Trigonal NaLuPoTe from first principles

This crystal was modelled from NaLuPo2 (R-3m; itself a constructed crystal) by making a 2 + 2 superlattice of Po and Te (0001) planes ({111} on the underlying cubic axes).

Method
Structure relaxed by r2SCAN in our DFT code. Also run on that structure: the hybrid HSE06 (our DFT code). Relaxed separately: PBEsol (our DFT code).

Computing times, on virtual CPUs of a shared AMD EPYC server
Method | k-points | One run
r2SCAN (our DFT code) | 6×6×6 | 1.8 min on 1 CPU
PBEsol (our DFT code) | 6×6×6 | 79 s on 1 CPU
r2SCAN+D3(BJ)-ATM+SOC (our DFT code) | 6×6×6 | 1.8 min on 4 CPUs
HSE06 (our DFT code) | 4×4×4 | 83 s on 6 CPUs
DD-r2SCANH (our DFT code) | 4×4×4 | 76 s on 6 CPUs
One run is the wall time to compute the 8-atom cell from scratch, at fixed geometry with those k-points, plus any analysis of its bands, orbitals and charges, which differs between methods. One run of DD-r2SCANH (our DFT code) leaves out the run for its permittivity.

Spin-orbit coupling is left out of the properties listed below, though the crystal holds Te. Spin-orbit coupling splits the 6p bands of Po by 2 eV or more, so the gaps, masses and densities of states of a method without it are rough.

Structure
data_NaLuPoTe
_symmetry_space_group_name_H-M 'R-3m'
_symmetry_Int_Tables_number 166
_cell_length_a 4.401
_cell_length_b 4.401
_cell_length_c 45.559
_cell_angle_alpha 90
_cell_angle_beta 90
_cell_angle_gamma 120
loop_
_atom_site_label
_atom_site_fract_x
_atom_site_fract_y
_atom_site_fract_z
Na1 0 0 0
Na2 0 0 0.5
Lu1 0 0 0.2479
Te1 0 0 0.1223
Po1 0 0 0.3791

Lu has 3 Po at 3.12 and 3 Te at 3.05 Å.

Properties
Property | r2SCAN | HSE06 | PBEsol
Band gap (eV) | 1.44 | 1.75 | 0.90
Formation energy (eV/atom) | −1.358 | n/a | −1.095
Volume per atom (Å³) | 31.85 | n/a | 30.89
Mean static permittivity | 14.7 | n/a | 17.0
Bulk modulus (GPa) | n/a | n/a | 31
Harmonic-mean electron mass (m_e) | 0.449 | n/a | 0.415

In r2SCAN the gap is indirect; the valence edge is mainly Po p and Te p; the conduction edge is mainly Lu d. MS0 in the program VASP has no result, as its relaxation didn't settle in 14 steps.

Stability
At 0 K, r2SCAN finds no imaginary vibration at the zone centre.